Relaxed surfaces of Nb3GaSi5 (Cmcm)

Miller indices refer to the conventional cell with roughly a = 3.6 Å, b = 14.2 Å, c = 10.6 Å. A slab's termination, or an adsorbate's site, needn't be the most stable one. Unless it was free, the lattice is the bulk crystal's, which may come from another functional.

A (010) slab (4 Ga, 12 Nb and 20 Si atoms), relaxed in r2SCAN:
36
Lattice="3.5525 0 0 0 10.8587 0 0 0 27.2992" pbc="T T F"
Si 0 6.358 7.419
Si 0 9.93 7.419
Si 0 2.715 7.517
Nb 1.776 8.144 8.118
Nb 1.776 0.86 8.15
Nb 1.776 4.57 8.15
Si 0 0.881 10.137
Si 0 4.548 10.137
Si 1.776 6.312 10.126
Ga 0 8.144 10.145
Si 1.776 9.977 10.126
Ga 1.776 2.715 10.151
Nb 0 6.279 12.211
Nb 0 10.009 12.211
Nb 0 2.715 12.257
Si 1.776 8.144 12.798
Si 1.776 0.926 12.868
Si 1.776 4.503 12.868
Si 1.776 6.355 14.432
Si 1.776 9.933 14.432
Si 1.776 2.715 14.501
Nb 0 8.144 15.042
Nb 0 0.85 15.088
Nb 0 4.579 15.088
Ga 1.776 8.144 17.148
Si 1.776 0.882 17.173
Ga 0 2.715 17.154
Si 1.776 4.547 17.173
Si 0 6.311 17.162
Si 0 9.978 17.162
Nb 1.776 6.289 19.149
Nb 1.776 9.999 19.149
Nb 1.776 2.715 19.181
Si 0 8.144 19.783
Si 0 0.928 19.88
Si 0 4.501 19.88

A (133) slab (10 Ga, 30 Nb and 50 Si atoms), relaxed in r2SCAN:
90
Lattice="8.8291 0 0 -2.397 13.7884 0 0 0 24.1014" pbc="T T F"
Si 6.185 0.657 7.28
Ga 2.852 5.084 7.338
Si 1.654 9.875 7.316
Ga 6.061 12.051 7.348
Si -0.434 5.241 7.358
Si 5.04 9.657 7.446
Si 0.75 0.541 7.474
Si 1.812 2.785 7.455
Si 5.003 2.766 7.463
Si 7.185 7.335 7.467
Si 3.981 7.418 7.497
Si 0.435 11.946 7.492
Nb 3.436 0.685 7.678
Nb 5.659 5.272 7.667
Nb -1.08 9.827 7.655
Nb 7.84 2.688 7.823
Nb 3.263 11.949 7.833
Nb 1.159 7.35 7.878
Si 6.202 3.504 9.582
Si -0.515 8.139 9.584
Si 1.616 12.705 9.567
Si 8.448 1.03 9.722
Si 2.851 7.907 9.747
Nb 5.571 8.02 9.741
Ga 3.918 10.227 9.736
Ga 0.705 3.341 9.763
Nb 3.452 3.445 9.758
Si 1.772 5.66 9.763
Si 4.967 12.555 9.758
Nb -1.132 12.672 9.751
Nb 5.706 0.924 9.937
Si 4.952 5.531 10.024
Nb 7.854 5.585 9.995
Nb 1.142 10.172 9.96
Si 7.032 10.169 10.005
Si 2.798 0.961 10.05
Si 4.144 1.74 11.885
Nb 3.377 6.286 11.923
Si 6.249 6.362 11.883
Si -0.445 10.933 11.859
Ga 7.341 1.614 12.046
Nb 1.254 1.706 11.967
Si 0.671 6.186 12.029
Nb 5.518 10.939 11.968
Si 3.887 13.085 12.02
Si -0.418 3.934 12.072
Nb -1.001 8.414 12.135
Ga 1.741 8.507 12.056
Si 2.798 10.824 12.081
Nb 1.167 12.97 12.133
Si 2.833 3.758 12.219
Nb 5.705 3.835 12.179
Si 4.938 8.381 12.217
Si -1.699 12.976 12.242
Nb 1.228 4.535 14.106
Si 4.13 4.59 14.077
Si 6.284 9.159 14.051
Si -0.347 13.74 14.096
Nb 5.543 13.738 14.141
Nb 3.376 9.197 14.165
Si 7.31 4.461 14.338
Nb 5.63 6.676 14.343
Ga -0.452 6.779 14.339
Si 1.718 11.354 14.343
Nb 3.511 2.101 14.36
Si 6.231 2.213 14.355
Si 0.634 9.091 14.38
Nb -1.012 11.237 14.35
Ga 2.768 13.682 14.365
Si 0.768 1.982 14.518
Si 2.88 6.616 14.519
Si 5.069 11.204 14.534
Nb 7.923 2.77 16.224
Nb 1.242 7.432 16.278
Nb 3.422 11.96 16.269
Nb 1.333 0.293 16.447
Nb 3.423 4.849 16.434
Nb 5.646 9.436 16.424
Si 5.101 2.702 16.604
Si 1.897 2.786 16.635
Si 7.27 7.336 16.646
Si 4.079 7.355 16.639
Si -0.497 9.579 16.627
Si 6.25 11.963 16.61
Si 4.042 0.463 16.656
Si 0.687 4.88 16.744
Si 7.429 0.246 16.785
Ga 6.23 5.037 16.763
Si 2.897 9.464 16.821
Ga 0.625 11.858 16.753

A (001) slab (2 Ga, 6 Nb and 10 Si atoms), relaxed in r2SCAN with the first 6 atoms held:
18
Lattice="3.5525 0 0 1.7762 7.0398 0 0 0 23.8492" pbc="T T F"
Nb 3.552 1.447 11.03
Ga 1.776 3.527 11.03
Si 3.552 6.208 11.03
Si 1.776 0.78 12.819
Si 3.552 3.515 12.86
Nb 1.776 5.557 12.891
Si 3.552 6.493 7.256
Si 1.776 3.51 7.429
Nb 3.552 1.524 7.608
Si 3.552 3.585 9.147
Si 1.776 0.784 9.243
Nb 1.776 5.632 9.186
Nb 3.552 1.413 14.577
Si 1.776 3.455 14.722
Si 3.552 6.265 14.651
Nb 1.776 5.6 16.272
Si 1.776 0.645 16.565
Ga 3.552 3.486 16.599

A (103) slab (18 Ga, 54 Nb and 90 Si atoms), relaxed in r2SCAN:
162
Lattice="14.0795 0 0 0 15.2149 0 0 0 24.9935" pbc="T T F"
Ga 3.48 0.566 7.433
Si 7.865 0.573 7.38
Si 3.612 3.12 7.396
Si 13.31 3.066 7.361
Si 7.691 5.613 7.361
Ga 3.559 8.173 7.433
Si 13.254 8.18 7.38
Si 3.427 10.727 7.396
Si 7.809 10.673 7.361
Si 13.428 13.221 7.361
Si 3.495 5.542 7.475
Si 3.545 13.149 7.475
Nb 12.763 0.482 7.624
Nb 8.365 3.111 7.628
Nb 8.356 8.089 7.624
Nb 12.755 10.719 7.628
Nb 12.673 5.587 7.661
Nb 8.446 13.195 7.661
Si 0.94 1.746 8.391
Ga 10.566 1.803 8.447
Si 6.016 4.246 8.393
Si 0.886 6.807 8.364
Si 6.1 9.353 8.391
Ga 10.554 9.41 8.447
Si 1.024 11.854 8.393
Si 6.154 14.415 8.364
Si 10.526 4.349 8.528
Si 10.593 11.957 8.528
Si 10.54 6.859 8.559
Si 10.579 14.466 8.559
Nb 5.666 1.703 8.785
Nb 1.429 4.3 8.763
Nb 5.586 6.807 8.806
Nb 1.374 9.31 8.785
Nb 5.61 11.908 8.763
Nb 1.454 14.414 8.806
Ga 3.529 2.996 9.926
Si 3.499 5.56 9.931
Ga 3.511 10.603 9.926
Si 3.54 13.167 9.931
Si 3.53 0.456 9.989
Nb 8.483 0.501 10.036
Si 13.394 0.566 9.977
Si 7.771 3.103 10
Nb 12.68 3.057 10.01
Nb 8.465 5.643 9.979
Si 13.38 5.612 9.998
Si 3.51 8.064 9.989
Nb 12.637 8.108 10.036
Si 7.725 8.174 9.977
Nb 8.439 10.664 10.01
Si 13.349 10.71 10
Si 7.739 13.219 9.998
Nb 12.654 13.25 9.979
Si 6.242 1.741 11.242
Si 10.556 1.735 11.202
Si 0.847 4.26 11.243
Nb 5.611 4.277 11.219
Ga 10.559 4.282 11.182
Nb 1.447 6.837 11.189
Si 10.544 6.843 11.153
Si 0.798 9.349 11.242
Si 10.563 9.342 11.202
Nb 1.429 11.885 11.219
Si 6.193 11.868 11.243
Ga 10.561 11.889 11.182
Nb 5.593 14.444 11.189
Si 10.575 14.45 11.153
Nb 1.465 1.705 11.253
Si 6.24 6.788 11.263
Nb 5.575 9.313 11.253
Si 0.8 14.395 11.263
Si 7.842 0.441 12.507
Si 3.532 0.472 12.49
Nb 12.629 0.485 12.463
Si 3.507 2.976 12.503
Nb 8.49 2.963 12.531
Si 13.277 3.007 12.487
Ga 3.525 5.528 12.497
Si 7.896 5.528 12.497
Nb 12.665 5.528 12.497
Si 13.277 8.048 12.507
Si 3.507 8.08 12.49
Nb 8.49 8.092 12.463
Si 3.532 10.583 12.503
Si 7.842 10.615 12.487
Nb 12.629 10.571 12.531
Ga 3.515 13.135 12.497
Nb 8.455 13.135 12.497
Si 13.223 13.135 12.497
Nb 5.575 1.743 13.741
Si 6.24 4.268 13.73
Nb 1.465 9.35 13.741
Si 0.8 11.875 13.73
Si 0.798 1.706 13.751
Si 10.563 1.713 13.791
Nb 1.447 4.219 13.804
Si 10.544 4.213 13.84
Si 0.847 6.795 13.75
Nb 5.611 6.778 13.775
Ga 10.559 6.773 13.812
Si 6.242 9.314 13.751
Si 10.556 9.321 13.791
Nb 5.593 11.826 13.804
Si 10.575 11.82 13.84
Nb 1.429 14.385 13.775
Si 6.193 14.402 13.75
Ga 10.561 14.381 13.812
Si 13.349 0.345 14.993
Nb 8.439 0.391 14.984
Si 7.725 2.882 15.017
Nb 12.637 2.947 14.958
Si 3.51 2.992 15.004
Nb 8.465 5.413 15.015
Si 13.38 5.444 14.995
Si 7.771 7.952 14.993
Nb 12.68 7.998 14.984
Si 13.394 10.489 15.017
Si 3.53 10.599 15.004
Nb 8.483 10.554 14.958
Nb 12.654 13.02 15.015
Si 7.739 13.051 14.995
Ga 3.511 0.452 15.068
Si 3.499 5.495 15.063
Ga 3.529 8.059 15.068
Si 3.54 13.103 15.063
Nb 1.374 1.745 16.209
Nb 5.586 4.249 16.188
Nb 1.429 6.755 16.23
Nb 5.666 9.353 16.209
Nb 1.454 11.856 16.188
Nb 5.61 14.362 16.23
Si 10.54 4.196 16.435
Si 10.579 11.804 16.435
Ga 10.554 1.645 16.546
Si 10.526 6.706 16.466
Ga 10.566 9.253 16.546
Si 10.593 14.313 16.466
Si 6.1 1.702 16.603
Si 0.886 4.248 16.629
Si 6.016 6.809 16.601
Si 0.94 9.309 16.603
Si 6.154 11.855 16.629
Si 1.024 14.417 16.601
Nb 12.673 5.468 17.333
Nb 8.446 13.075 17.333
Nb 12.755 0.337 17.365
Nb 8.356 2.966 17.369
Nb 8.365 7.944 17.365
Nb 12.763 10.574 17.369
Si 3.495 5.514 17.518
Si 3.545 13.121 17.518
Si 3.427 0.328 17.598
Si 7.809 0.382 17.632
Ga 3.559 2.882 17.56
Si 13.254 2.875 17.613
Si 7.691 5.442 17.632
Si 3.612 7.936 17.598
Si 13.31 7.989 17.632
Ga 3.48 10.49 17.56
Si 7.865 10.483 17.613
Si 13.428 13.05 17.632
